Relaxed structures from a DFT study of an adlayer of RuCp on Ru(0001)

They can include metastable forms and reference structures, such as a clean host or a free molecule. Learned potentials proposed many of the starting structures, and made any amorphous part.

A slab (C20H20Ru104), relaxed in rev-vdW-DF2 with the first 50 atoms held:
144
Lattice="13.5531 0 0 -6.7765 11.7373 0 0 0 27.5" pbc="T T F"
Ru 0 1.565 6
Ru 2.711 1.565 6
Ru 5.421 1.565 6
Ru 8.132 1.565 6
Ru 10.842 1.565 6
Ru -1.355 3.912 6
Ru 1.355 3.912 6
Ru 4.066 3.912 6
Ru 6.777 3.912 6
Ru 9.487 3.912 6
Ru -2.711 6.26 6
Ru 0 6.26 6
Ru 2.711 6.26 6
Ru 5.421 6.26 6
Ru 8.132 6.26 6
Ru -4.066 8.607 6
Ru -1.355 8.607 6
Ru 1.355 8.607 6
Ru 4.066 8.607 6
Ru 6.776 8.607 6
Ru -5.421 10.955 6
Ru -2.711 10.955 6
Ru 0 10.955 6
Ru 2.711 10.955 6
Ru 5.421 10.955 6
Ru 1.355 0.782 8.138
Ru 4.066 0.782 8.138
Ru 6.777 0.782 8.138
Ru 9.487 0.782 8.138
Ru 12.198 0.782 8.138
Ru 0 3.13 8.138
Ru 2.711 3.13 8.138
Ru 5.421 3.13 8.138
Ru 8.132 3.13 8.138
Ru 10.843 3.13 8.138
Ru -1.355 5.477 8.138
Ru 1.355 5.477 8.138
Ru 4.066 5.477 8.138
Ru 6.777 5.477 8.138
Ru 9.487 5.477 8.138
Ru -2.711 7.825 8.138
Ru 0 7.825 8.138
Ru 2.711 7.825 8.138
Ru 5.421 7.825 8.138
Ru 8.132 7.825 8.138
Ru -4.066 10.172 8.138
Ru -1.355 10.172 8.138
Ru 1.355 10.172 8.138
Ru 4.066 10.172 8.138
Ru 6.777 10.172 8.138
Ru -0.021 1.579 10.245
Ru 2.717 1.569 10.259
Ru 5.427 1.57 10.261
Ru 8.129 1.564 10.263
Ru 10.836 1.565 10.258
Ru -1.351 3.918 10.266
Ru 1.348 3.908 10.291
Ru 4.068 3.916 10.278
Ru 6.77 3.911 10.287
Ru 9.491 3.916 10.274
Ru -2.707 6.26 10.276
Ru 0.004 6.258 10.266
Ru 2.706 6.262 10.285
Ru 5.418 6.262 10.274
Ru 8.133 6.262 10.279
Ru -4.069 8.6 10.252
Ru -1.356 8.611 10.267
Ru 1.355 8.608 10.28
Ru 4.065 8.611 10.268
Ru 6.78 8.609 10.279
Ru -5.422 10.947 10.262
Ru -2.716 10.958 10.28
Ru -0.005 10.96 10.284
Ru 2.72 10.953 10.26
Ru 5.425 10.952 10.301
Ru 6.772 0.786 12.348
Ru 9.492 0.78 12.336
Ru 10.839 3.141 12.341
Ru -1.352 5.479 12.34
Ru 1.346 5.456 12.349
Ru 9.504 5.491 12.344
Ru -2.723 7.818 12.328
Ru 5.423 7.832 12.345
Ru 8.134 7.821 12.345
Ru -1.347 10.165 12.339
Ru 12.131 0.739 12.365
Ru 1.402 0.763 12.355
Ru 4.017 0.76 12.391
Ru 2.722 3.135 12.356
Ru 5.299 3.057 12.404
Ru 8.258 3.058 12.385
Ru 0.002 3.188 12.376
Ru 4.052 5.488 12.351
Ru 6.782 5.609 12.384
Ru -0.117 7.76 12.402
Ru 2.829 7.763 12.385
Ru -4.053 10.19 12.359
Ru 4.075 10.179 12.353
Ru 6.795 10.171 12.38
Ru 1.364 10.317 12.386
Ru 6.769 3.858 14.15
Ru 1.32 8.641 14.155
Ru 0.029 1.477 14.359
Ru -4.504 11.72 14.521
H 11.077 3.269 14.77
H -2.754 9.292 14.885
H -1.582 11.722 15.078
C 11.828 2.677 15.303
H 10.891 0.644 15.408
C -3.148 10.151 15.426
C -2.528 11.434 15.532
H -0.083 4.169 15.638
C 11.719 1.303 15.662
C -0.468 3.163 15.78
H 3.616 9.611 15.822
H 8.649 5.426 15.894
H 6.055 6.184 15.887
H 3.095 6.962 15.882
C 7.792 4.764 15.998
C 6.419 5.165 15.986
C 2.361 7.757 15.983
C 2.636 9.16 15.96
H 8.733 2.729 16.134
C 7.836 3.342 16.109
H 4.526 3.96 16.119
C 5.613 3.991 16.116
C 1.395 9.855 16.084
C -4.387 10.195 16.143
H 1.264 10.935 16.081
C 6.489 2.865 16.188
H 0.421 6.638 16.201
C 0.951 7.585 16.154
C 0.354 8.88 16.212
H -5.094 9.374 16.232
C 3.4 0.531 16.338
H 6.189 1.824 16.275
H -0.707 9.089 16.323
C 12.873 0.954 16.432
C 0.161 2.108 16.515
H 3.603 1.564 16.61
C -4.499 11.485 16.747
H 6.274 11.713 16.866
H 1.109 2.194 17.035
H 1.494 0.06 17.426

A slab (C25H25Ru105), relaxed in rev-vdW-DF2 with the first 50 atoms held:
155
Lattice="13.5531 0 0 -6.7765 11.7373 0 0 0 27.5" pbc="T T F"
Ru 0 1.565 6
Ru 2.711 1.565 6
Ru 5.421 1.565 6
Ru 8.132 1.565 6
Ru 10.842 1.565 6
Ru -1.355 3.912 6
Ru 1.355 3.912 6
Ru 4.066 3.912 6
Ru 6.777 3.912 6
Ru 9.487 3.912 6
Ru -2.711 6.26 6
Ru 0 6.26 6
Ru 2.711 6.26 6
Ru 5.421 6.26 6
Ru 8.132 6.26 6
Ru -4.066 8.607 6
Ru -1.355 8.607 6
Ru 1.355 8.607 6
Ru 4.066 8.607 6
Ru 6.776 8.607 6
Ru -5.421 10.955 6
Ru -2.711 10.955 6
Ru 0 10.955 6
Ru 2.711 10.955 6
Ru 5.421 10.955 6
Ru 1.355 0.782 8.138
Ru 4.066 0.782 8.138
Ru 6.777 0.782 8.138
Ru 9.487 0.782 8.138
Ru 12.198 0.782 8.138
Ru 0 3.13 8.138
Ru 2.711 3.13 8.138
Ru 5.421 3.13 8.138
Ru 8.132 3.13 8.138
Ru 10.843 3.13 8.138
Ru -1.355 5.477 8.138
Ru 1.355 5.477 8.138
Ru 4.066 5.477 8.138
Ru 6.777 5.477 8.138
Ru 9.487 5.477 8.138
Ru -2.711 7.825 8.138
Ru 0 7.825 8.138
Ru 2.711 7.825 8.138
Ru 5.421 7.825 8.138
Ru 8.132 7.825 8.138
Ru -4.066 10.172 8.138
Ru -1.355 10.172 8.138
Ru 1.355 10.172 8.138
Ru 4.066 10.172 8.138
Ru 6.777 10.172 8.138
Ru 8.124 1.551 10.241
Ru 5.399 6.261 10.244
Ru -0.001 1.565 10.262
Ru 2.708 1.568 10.283
Ru 5.435 1.581 10.265
Ru 10.837 1.563 10.259
Ru -1.346 3.92 10.266
Ru 1.374 3.909 10.302
Ru 4.062 3.911 10.292
Ru 6.781 3.924 10.288
Ru 9.48 3.922 10.289
Ru 8.136 6.25 10.295
Ru -2.714 6.26 10.28
Ru -0.002 6.258 10.274
Ru 2.706 6.256 10.289
Ru -4.057 8.617 10.285
Ru -1.361 8.604 10.289
Ru 1.341 8.615 10.262
Ru 4.068 8.612 10.254
Ru 6.77 8.595 10.257
Ru -5.42 10.952 10.262
Ru -2.713 10.959 10.277
Ru -0.008 10.956 10.268
Ru 2.706 10.956 10.257
Ru 5.412 10.964 10.255
Ru 4.109 0.776 12.346
Ru 6.774 0.766 12.333
Ru 9.477 0.774 12.323
Ru 10.857 3.117 12.335
Ru -1.359 5.483 12.339
Ru -2.699 7.81 12.343
Ru -0.015 7.831 12.349
Ru 5.406 7.821 12.321
Ru 2.708 7.981 12.337
Ru -1.363 10.173 12.34
Ru 1.35 10.188 12.333
Ru 4.065 10.19 12.323
Ru 6.705 10.151 12.31
Ru 1.327 0.761 12.45
Ru 12.166 0.762 12.355
Ru 8.238 3.033 12.404
Ru 2.728 3.102 12.418
Ru 5.446 3.146 12.388
Ru 0.021 3.155 12.366
Ru 1.249 5.422 12.403
Ru 4.132 5.428 12.445
Ru 9.478 5.471 12.403
Ru 6.745 5.606 12.402
Ru 8.143 7.853 12.355
Ru -4.017 10.172 12.388
Ru 2.735 6.419 14.2
Ru 7.524 4.286 14.294
H 8.301 7.651 14.432
Ru -5.654 10.794 14.447
Ru 2.747 1.169 14.5
Ru -0.012 1.568 14.478
H 10.701 2.785 14.497
H 4.935 3.183 14.755
H 5.766 8.598 14.786
C 8.005 8.572 14.978
H 5.674 0.603 15.094
C 11.584 2.525 15.1
H -0.803 4.436 15.146
C 4.397 2.432 15.335
C 6.667 8.997 15.252
H 2.582 9.203 15.35
H 0.292 7.778 15.39
C 4.797 1.079 15.528
C -0.929 3.416 15.504
H 11.117 0.405 15.683
C 1.271 7.42 15.702
C 2.482 8.172 15.68
C 11.77 1.269 15.774
H 9.521 5.855 15.84
H -3.579 9.207 15.844
C -4.658 9.336 15.804
C 3.177 2.65 16.05
C 8.653 5.22 16.004
H 2.622 3.579 16.063
C 7.296 5.652 16.136
H 6.936 6.672 16.072
H 9.564 3.171 16.195
C 8.679 3.796 16.184
C 1.58 6.105 16.164
C 3.535 7.332 16.162
C 6.72 10.008 16.245
C 6.489 4.503 16.323
H 0.864 5.304 16.305
H 4.576 7.613 16.291
C 3.838 0.456 16.376
C 7.341 3.349 16.357
H 5.411 4.506 16.43
H 7.025 2.321 16.504
C -0.117 2.731 16.45
C 2.977 6.06 16.468
C -0.644 1.419 16.632
C -5.463 10.208 16.605
C 2.848 1.425 16.719
H 5.854 10.503 16.672
H -2.894 11.164 16.718
H 3.517 5.225 16.901
H 0.74 3.145 16.97
H -0.259 0.68 17.326
H 1.997 1.266 17.372
H -5.103 10.878 17.378

A slab (C25H25Ru105), relaxed in rev-vdW-DF2 with the first 50 atoms held:
155
Lattice="13.5531 0 0 -6.7765 11.7373 0 0 0 27.5" pbc="T T F"
Ru 0 1.565 6
Ru 2.711 1.565 6
Ru 5.421 1.565 6
Ru 8.132 1.565 6
Ru 10.842 1.565 6
Ru -1.355 3.912 6
Ru 1.355 3.912 6
Ru 4.066 3.912 6
Ru 6.777 3.912 6
Ru 9.487 3.912 6
Ru -2.711 6.26 6
Ru 0 6.26 6
Ru 2.711 6.26 6
Ru 5.421 6.26 6
Ru 8.132 6.26 6
Ru -4.066 8.607 6
Ru -1.355 8.607 6
Ru 1.355 8.607 6
Ru 4.066 8.607 6
Ru 6.776 8.607 6
Ru -5.421 10.955 6
Ru -2.711 10.955 6
Ru 0 10.955 6
Ru 2.711 10.955 6
Ru 5.421 10.955 6
Ru 1.355 0.782 8.138
Ru 4.066 0.782 8.138
Ru 6.777 0.782 8.138
Ru 9.487 0.782 8.138
Ru 12.198 0.782 8.138
Ru 0 3.13 8.138
Ru 2.711 3.13 8.138
Ru 5.421 3.13 8.138
Ru 8.132 3.13 8.138
Ru 10.843 3.13 8.138
Ru -1.355 5.477 8.138
Ru 1.355 5.477 8.138
Ru 4.066 5.477 8.138
Ru 6.777 5.477 8.138
Ru 9.487 5.477 8.138
Ru -2.711 7.825 8.138
Ru 0 7.825 8.138
Ru 2.711 7.825 8.138
Ru 5.421 7.825 8.138
Ru 8.132 7.825 8.138
Ru -4.066 10.172 8.138
Ru -1.355 10.172 8.138
Ru 1.355 10.172 8.138
Ru 4.066 10.172 8.138
Ru 6.777 10.172 8.138
Ru 8.124 1.549 10.244
Ru 5.402 6.259 10.242
Ru -0.001 1.566 10.261
Ru 2.708 1.567 10.284
Ru 5.433 1.58 10.266
Ru 10.837 1.562 10.258
Ru -1.344 3.92 10.266
Ru 1.375 3.91 10.301
Ru 4.063 3.91 10.295
Ru 6.782 3.924 10.289
Ru 9.482 3.922 10.292
Ru 8.136 6.248 10.293
Ru -2.715 6.259 10.281
Ru -0.002 6.259 10.274
Ru 2.706 6.255 10.288
Ru -4.056 8.617 10.287
Ru -1.361 8.604 10.29
Ru 1.342 8.614 10.264
Ru 4.067 8.611 10.254
Ru 6.77 8.592 10.255
Ru -5.419 10.952 10.261
Ru -2.714 10.96 10.279
Ru -0.009 10.956 10.268
Ru 2.705 10.955 10.256
Ru 5.411 10.963 10.253
Ru 6.773 0.764 12.335
Ru 9.476 0.77 12.323
Ru 10.864 3.113 12.341
Ru -1.357 5.485 12.338
Ru -2.695 7.811 12.344
Ru 5.407 7.82 12.318
Ru 2.707 7.977 12.339
Ru 6.704 10.15 12.303
Ru -1.363 10.174 12.341
Ru 1.352 10.186 12.334
Ru 4.065 10.187 12.321
Ru 1.323 0.762 12.447
Ru 4.107 0.779 12.353
Ru 12.162 0.758 12.352
Ru 8.245 3.028 12.394
Ru 2.728 3.103 12.419
Ru 5.445 3.14 12.389
Ru 0.023 3.157 12.364
Ru 1.249 5.422 12.409
Ru 4.142 5.421 12.441
Ru 9.481 5.469 12.4
Ru 6.745 5.6 12.411
Ru -0.015 7.831 12.35
Ru 8.145 7.855 12.359
Ru -4.019 10.174 12.387
Ru 2.737 6.404 14.194
Ru 7.487 4.279 14.287
H 8.276 7.616 14.383
Ru -5.667 10.791 14.441
Ru 2.715 1.185 14.503
Ru -0.037 1.573 14.469
H 10.71 2.922 14.461
H 4.788 3.312 14.847
H 5.747 8.588 14.765
C 7.991 8.553 14.917
H 5.654 0.754 15.073
C 11.581 2.589 15.052
H -0.734 4.45 15.185
C 6.657 8.975 15.223
C 4.293 2.511 15.397
H 2.916 9.161 15.374
C 4.755 1.168 15.527
C -0.913 3.429 15.515
H 0.494 7.983 15.482
H 11.016 0.471 15.57
C 11.695 1.31 15.702
C 2.723 8.141 15.699
H 9.819 5.326 15.796
C 1.439 7.519 15.759
H -3.58 9.164 15.775
C -4.658 9.299 15.75
C 8.854 4.859 15.978
C 3.062 2.628 16.112
H 9.337 2.659 16.053
C 8.605 3.456 16.117
C 3.697 7.191 16.14
H 2.454 3.521 16.159
C 7.609 5.545 16.18
C 1.623 6.176 16.201
H 7.464 6.62 16.184
H 4.767 7.355 16.23
C 6.727 9.964 16.237
C 3.828 0.457 16.341
C 7.216 3.276 16.332
C 6.597 4.569 16.373
H 0.833 5.449 16.362
H 6.718 2.323 16.472
C -0.17 2.693 16.478
H 5.543 4.771 16.528
C 3.018 5.983 16.453
C -0.748 1.399 16.605
C -5.451 10.151 16.584
H -2.853 11.153 16.632
C 2.789 1.361 16.723
H 5.866 10.449 16.686
H 3.482 5.088 16.851
H 0.675 3.066 17.049
H 13.137 0.631 17.295
H 1.943 1.135 17.362
H -5.077 10.798 17.37

A slab (C25H25Ru105), relaxed in rev-vdW-DF2 with the first 50 atoms held:
155
Lattice="13.5531 0 0 -6.7765 11.7373 0 0 0 27.5" pbc="T T F"
Ru 0 1.565 6
Ru 2.711 1.565 6
Ru 5.421 1.565 6
Ru 8.132 1.565 6
Ru 10.842 1.565 6
Ru -1.355 3.912 6
Ru 1.355 3.912 6
Ru 4.066 3.912 6
Ru 6.777 3.912 6
Ru 9.487 3.912 6
Ru -2.711 6.26 6
Ru 0 6.26 6
Ru 2.711 6.26 6
Ru 5.421 6.26 6
Ru 8.132 6.26 6
Ru -4.066 8.607 6
Ru -1.355 8.607 6
Ru 1.355 8.607 6
Ru 4.066 8.607 6
Ru 6.776 8.607 6
Ru -5.421 10.955 6
Ru -2.711 10.955 6
Ru 0 10.955 6
Ru 2.711 10.955 6
Ru 5.421 10.955 6
Ru 1.355 0.782 8.138
Ru 4.066 0.782 8.138
Ru 6.777 0.782 8.138
Ru 9.487 0.782 8.138
Ru 12.198 0.782 8.138
Ru 0 3.13 8.138
Ru 2.711 3.13 8.138
Ru 5.421 3.13 8.138
Ru 8.132 3.13 8.138
Ru 10.843 3.13 8.138
Ru -1.355 5.477 8.138
Ru 1.355 5.477 8.138
Ru 4.066 5.477 8.138
Ru 6.777 5.477 8.138
Ru 9.487 5.477 8.138
Ru -2.711 7.825 8.138
Ru 0 7.825 8.138
Ru 2.711 7.825 8.138
Ru 5.421 7.825 8.138
Ru 8.132 7.825 8.138
Ru -4.066 10.172 8.138
Ru -1.355 10.172 8.138
Ru 1.355 10.172 8.138
Ru 4.066 10.172 8.138
Ru 6.777 10.172 8.138
Ru 8.124 1.549 10.246
Ru 5.402 6.26 10.24
Ru -0.001 1.566 10.263
Ru 2.708 1.567 10.284
Ru 5.433 1.58 10.267
Ru 10.839 1.562 10.259
Ru -1.344 3.92 10.265
Ru 1.374 3.909 10.301
Ru 4.065 3.91 10.293
Ru 6.782 3.925 10.288
Ru 9.483 3.922 10.293
Ru 8.136 6.248 10.29
Ru -2.715 6.26 10.28
Ru -0.001 6.259 10.274
Ru 2.706 6.256 10.289
Ru -4.056 8.616 10.285
Ru -1.36 8.604 10.289
Ru 1.341 8.614 10.263
Ru 4.068 8.612 10.254
Ru 6.77 8.593 10.257
Ru -5.42 10.953 10.261
Ru -2.713 10.961 10.279
Ru -0.008 10.957 10.268
Ru 2.705 10.955 10.256
Ru 5.412 10.964 10.254
Ru 6.773 0.765 12.334
Ru 9.477 0.772 12.323
Ru 10.862 3.115 12.337
Ru -1.36 5.483 12.339
Ru -2.693 7.812 12.342
Ru 5.406 7.819 12.32
Ru 2.707 7.983 12.339
Ru -1.363 10.175 12.34
Ru 1.351 10.187 12.334
Ru 4.067 10.188 12.322
Ru 6.706 10.151 12.306
Ru 4.107 0.779 12.354
Ru 12.163 0.759 12.355
Ru 8.244 3.03 12.39
Ru 2.728 3.106 12.418
Ru 5.447 3.142 12.388
Ru 0.022 3.159 12.368
Ru 1.249 5.422 12.406
Ru 4.142 5.422 12.439
Ru 9.482 5.466 12.4
Ru 6.746 5.595 12.417
Ru -0.014 7.831 12.35
Ru 8.143 7.857 12.362
Ru -4.018 10.172 12.382
Ru 1.327 0.762 12.45
Ru 2.742 6.409 14.189
Ru 7.505 4.308 14.295
H 8.285 7.607 14.355
Ru -5.644 10.793 14.439
Ru 2.717 1.214 14.505
Ru -0.032 1.569 14.472
H 10.706 2.859 14.48
H 5.771 8.594 14.779
H 4.784 3.356 14.873
C 8.015 8.554 14.886
H 5.665 0.797 15.048
C 11.576 2.55 15.081
H -0.768 4.431 15.201
C 6.689 8.973 15.226
C 4.296 2.541 15.408
H 2.725 9.168 15.396
C 4.765 1.197 15.51
C -0.927 3.406 15.532
H 0.392 7.817 15.485
H 11.053 0.422 15.599
C 11.719 1.273 15.727
H 9.981 5.076 15.742
C 2.603 8.134 15.71
H -3.538 9.149 15.717
C -4.616 9.287 15.713
C 1.368 7.421 15.76
C 8.978 4.707 15.948
H 9.227 2.467 15.994
C 3.072 2.639 16.137
C 8.59 3.339 16.089
C 3.643 7.25 16.138
H 2.466 3.53 16.215
C 7.818 5.52 16.181
C 1.648 6.088 16.184
H 7.794 6.603 16.202
H 4.698 7.489 16.229
C 3.848 0.467 16.318
C 7.195 3.305 16.342
H 0.911 5.306 16.332
C 6.781 9.949 16.251
C 6.714 4.653 16.406
C 3.054 5.99 16.434
H 6.608 2.408 16.495
C -0.162 2.683 16.487
C -0.717 1.379 16.618
H 5.69 4.962 16.594
C -5.391 10.129 16.574
H -2.826 11.158 16.588
C 2.807 1.359 16.725
H 5.931 10.43 16.725
H 3.583 5.122 16.812
H 0.682 3.067 17.05
H 13.19 0.617 17.303
H 1.968 1.119 17.367
H -4.999 10.762 17.362

A slab (C25H25Ru105), relaxed in rev-vdW-DF2 with the first 50 atoms held:
155
Lattice="13.5531 0 0 -6.7765 11.7373 0 0 0 27.5" pbc="T T F"
Ru 0 1.565 6
Ru 2.711 1.565 6
Ru 5.421 1.565 6
Ru 8.132 1.565 6
Ru 10.842 1.565 6
Ru -1.355 3.912 6
Ru 1.355 3.912 6
Ru 4.066 3.912 6
Ru 6.777 3.912 6
Ru 9.487 3.912 6
Ru -2.711 6.26 6
Ru 0 6.26 6
Ru 2.711 6.26 6
Ru 5.421 6.26 6
Ru 8.132 6.26 6
Ru -4.066 8.607 6
Ru -1.355 8.607 6
Ru 1.355 8.607 6
Ru 4.066 8.607 6
Ru 6.776 8.607 6
Ru -5.421 10.955 6
Ru -2.711 10.955 6
Ru 0 10.955 6
Ru 2.711 10.955 6
Ru 5.421 10.955 6
Ru 1.355 0.782 8.138
Ru 4.066 0.782 8.138
Ru 6.777 0.782 8.138
Ru 9.487 0.782 8.138
Ru 12.198 0.782 8.138
Ru 0 3.13 8.138
Ru 2.711 3.13 8.138
Ru 5.421 3.13 8.138
Ru 8.132 3.13 8.138
Ru 10.843 3.13 8.138
Ru -1.355 5.477 8.138
Ru 1.355 5.477 8.138
Ru 4.066 5.477 8.138
Ru 6.777 5.477 8.138
Ru 9.487 5.477 8.138
Ru -2.711 7.825 8.138
Ru 0 7.825 8.138
Ru 2.711 7.825 8.138
Ru 5.421 7.825 8.138
Ru 8.132 7.825 8.138
Ru -4.066 10.172 8.138
Ru -1.355 10.172 8.138
Ru 1.355 10.172 8.138
Ru 4.066 10.172 8.138
Ru 6.777 10.172 8.138
Ru 9.492 3.889 10.244
Ru -0.011 1.562 10.26
Ru 2.707 1.58 10.269
Ru 5.41 1.558 10.286
Ru 8.118 1.57 10.285
Ru 10.845 1.554 10.255
Ru -1.364 3.92 10.293
Ru 1.358 3.92 10.27
Ru 4.08 3.905 10.293
Ru 6.782 3.902 10.293
Ru -2.695 6.267 10.271
Ru 0 6.264 10.291
Ru 2.711 6.253 10.285
Ru 5.414 6.26 10.282
Ru 8.123 6.263 10.254
Ru -4.068 8.598 10.262
Ru -1.347 8.607 10.272
Ru 1.358 8.606 10.281
Ru 4.062 8.605 10.27
Ru 6.767 8.612 10.259
Ru -5.426 10.948 10.261
Ru -2.708 10.956 10.271
Ru 0.008 10.959 10.28
Ru 2.706 10.951 10.274
Ru 5.418 10.952 10.261
Ru 1.354 0.782 12.315
Ru 9.485 0.758 12.329
Ru 12.159 0.775 12.313
Ru 0 3.129 12.34
Ru 1.344 5.489 12.349
Ru 6.784 5.497 12.344
Ru 9.483 5.546 12.349
Ru 0.01 7.826 12.347
Ru 2.705 7.828 12.337
Ru 5.431 7.856 12.326
Ru -4.086 10.172 12.325
Ru -1.344 10.167 12.342
Ru 1.376 10.157 12.336
Ru 4.074 10.172 12.341
Ru 6.766 10.163 12.315
Ru 4.011 0.738 12.428
Ru 6.762 0.78 12.375
Ru 8.136 3.143 12.375
Ru 10.907 3.097 12.358
Ru 2.694 3.184 12.436
Ru 4.078 5.449 12.368
Ru -1.36 5.483 12.392
Ru -2.746 7.829 12.361
Ru 8.154 7.797 12.357
Ru 5.496 3.083 12.479
Ru 9.798 4.145 14.392
H 13.301 0.245 14.548
Ru 2.523 1.711 14.503
Ru 4.209 3.778 14.532
Ru 9.497 6.777 14.511
Ru 5.187 1.258 14.569
H 4.363 6.871 14.641
H 9.27 1.181 14.731
H -0.297 2.981 14.67
H -3.597 9.738 14.673
H -1.212 9.931 14.729
C 0.427 0.879 15.123
H 6.641 5.483 15.137
H 1.036 11.348 15.056
C 0.394 2.31 15.197
C 4.443 5.961 15.239
H 7.458 8.845 15.203
C 9.426 2.099 15.3
H 7.373 3.006 15.342
C -3.85 8.873 15.29
C -1.125 10.847 15.325
C 5.654 5.261 15.548
C 0.078 11.596 15.507
C 8.415 3.063 15.643
C 8.384 8.413 15.577
H 11.615 2.045 15.717
C 10.662 2.549 15.825
C -2.916 8.002 15.948
H -1.833 8.082 15.921
C 3.378 5.361 15.98
H 2.342 5.692 15.959
C 1.392 0.409 16.058
C -2.137 11.443 16.13
C 1.332 2.717 16.179
H -5.181 11.1 16.273
H -3.144 11.078 16.254
C 6.597 0.874 16.467
H 1.486 3.742 16.492
C 9.025 4.04 16.496
C 5.338 4.247 16.496
C 8.497 7.29 16.456
C 10.422 3.755 16.555
C 1.959 1.546 16.708
C -3.671 7.053 16.706
C 5.226 0.811 16.821
C 3.939 4.307 16.762
H 7.332 1.538 16.903
H 7.652 6.744 16.869
H 6.037 3.56 16.96
H 8.505 4.846 16.994
H -2.37 4.326 17.079
H -3.252 6.296 17.359
H 2.683 1.517 17.515
H 3.415 3.68 17.474
H 4.738 1.443 17.557

A slab (C30H30Ru106), relaxed in rev-vdW-DF2 with the first 50 atoms held:
166
Lattice="13.5531 0 0 -6.7765 11.7373 0 0 0 27.5" pbc="T T F"
Ru 0 1.565 6
Ru 2.711 1.565 6
Ru 5.421 1.565 6
Ru 8.132 1.565 6
Ru 10.842 1.565 6
Ru -1.355 3.912 6
Ru 1.355 3.912 6
Ru 4.066 3.912 6
Ru 6.777 3.912 6
Ru 9.487 3.912 6
Ru -2.711 6.26 6
Ru 0 6.26 6
Ru 2.711 6.26 6
Ru 5.421 6.26 6
Ru 8.132 6.26 6
Ru -4.066 8.607 6
Ru -1.355 8.607 6
Ru 1.355 8.607 6
Ru 4.066 8.607 6
Ru 6.776 8.607 6
Ru -5.421 10.955 6
Ru -2.711 10.955 6
Ru 0 10.955 6
Ru 2.711 10.955 6
Ru 5.421 10.955 6
Ru 1.355 0.782 8.138
Ru 4.066 0.782 8.138
Ru 6.777 0.782 8.138
Ru 9.487 0.782 8.138
Ru 12.198 0.782 8.138
Ru 0 3.13 8.138
Ru 2.711 3.13 8.138
Ru 5.421 3.13 8.138
Ru 8.132 3.13 8.138
Ru 10.843 3.13 8.138
Ru -1.355 5.477 8.138
Ru 1.355 5.477 8.138
Ru 4.066 5.477 8.138
Ru 6.777 5.477 8.138
Ru 9.487 5.477 8.138
Ru -2.711 7.825 8.138
Ru 0 7.825 8.138
Ru 2.711 7.825 8.138
Ru 5.421 7.825 8.138
Ru 8.132 7.825 8.138
Ru -4.066 10.172 8.138
Ru -1.355 10.172 8.138
Ru 1.355 10.172 8.138
Ru 4.066 10.172 8.138
Ru 6.777 10.172 8.138
Ru -0.002 1.559 10.271
Ru 2.71 1.576 10.278
Ru 5.413 1.556 10.276
Ru 8.13 1.562 10.272
Ru 10.841 1.551 10.258
Ru -1.367 3.908 10.264
Ru 1.349 3.918 10.276
Ru 4.078 3.905 10.282
Ru 6.785 3.911 10.276
Ru 9.495 3.917 10.256
Ru -2.712 6.26 10.31
Ru -0.007 6.261 10.259
Ru 2.713 6.255 10.276
Ru 5.417 6.261 10.273
Ru 8.138 6.271 10.267
Ru -4.064 8.596 10.26
Ru -1.347 8.593 10.267
Ru 1.365 8.61 10.261
Ru 4.067 8.601 10.265
Ru 6.769 8.612 10.263
Ru -2.713 10.946 10.275
Ru -5.42 10.955 10.273
Ru 0.008 10.953 10.271
Ru 2.708 10.954 10.264
Ru 5.425 10.955 10.264
Ru 1.365 0.784 12.348
Ru 6.77 0.78 12.348
Ru 9.487 0.752 12.315
Ru 12.171 0.767 12.317
Ru -0.011 3.133 12.335
Ru 8.142 3.13 12.335
Ru 10.849 3.168 12.342
Ru 1.347 5.478 12.338
Ru 6.786 5.48 12.334
Ru -0.04 7.801 12.349
Ru 2.739 7.833 12.317
Ru 5.424 7.852 12.32
Ru 1.384 10.149 12.319
Ru -4.065 10.163 12.333
Ru -1.353 10.16 12.336
Ru 4.068 10.169 12.336
Ru 6.754 10.187 12.316
Ru 4.017 0.735 12.427
Ru 5.489 3.098 12.434
Ru 2.699 3.19 12.438
Ru 4.072 5.46 12.356
Ru 8.176 7.793 12.352
Ru -1.359 5.425 12.486
Ru 9.449 5.499 12.493
Ru -2.667 7.842 12.497
Ru 5.293 1.362 14.516
Ru 2.634 1.735 14.517
Ru 4.284 3.854 14.522
Ru 10.682 4.678 14.578
Ru -1.274 6.857 14.583
Ru -3.954 7.143 14.585
H -0.146 0.374 14.733
H 8.192 2.953 14.748
H -0.066 3.095 14.748
H 6.805 5.53 14.734
H 1.472 5.572 14.743
H -1.26 10.058 14.71
H 1.113 11.396 14.74
H 10.543 1.593 14.773
H 4.475 6.939 14.765
H 1.457 8.289 14.795
H 7.018 8.819 14.782
H -4.165 10.145 14.775
C 0.568 0.992 15.278
C 0.606 2.423 15.293
C 10.329 2.508 15.325
C 9.089 3.224 15.316
C 5.896 5.27 15.288
C 4.668 6.009 15.3
C 0.783 6.204 15.314
C 0.775 7.636 15.341
C 7.911 8.534 15.338
C -4.395 9.239 15.344
C -1.041 10.981 15.26
C 0.208 11.683 15.277
C 1.545 0.518 16.201
C 6.877 1.012 16.214
C 1.603 2.826 16.227
C 5.768 4.193 16.211
C 3.789 5.383 16.23
C -0.194 5.742 16.244
C -1.914 11.62 16.186
C 11.192 3.141 16.264
C 9.191 4.293 16.254
C 8.014 7.461 16.269
C -0.209 8.051 16.283
C -3.533 8.604 16.286
H -2.916 11.297 16.434
H 7.684 1.681 16.498
H -1.372 2.792 16.543
H 6.543 3.48 16.459
H 1.837 3.846 16.497
H -0.394 4.707 16.486
H 8.4 4.984 16.51
H 2.806 5.75 16.508
H 7.211 6.782 16.537
H -5.067 11.214 16.461
H -2.539 8.934 16.551
H -0.408 9.078 16.572
C 5.564 0.984 16.764
C 2.194 1.647 16.774
C 4.46 4.254 16.779
C 10.497 4.25 16.826
C -0.817 6.884 16.829
C -4.235 7.495 16.842
H 2.964 1.613 17.538
H 5.186 1.65 17.534
H 4.063 3.59 17.541
H -2.673 4.91 17.599
H -3.864 6.823 17.61
H -1.582 6.87 17.599
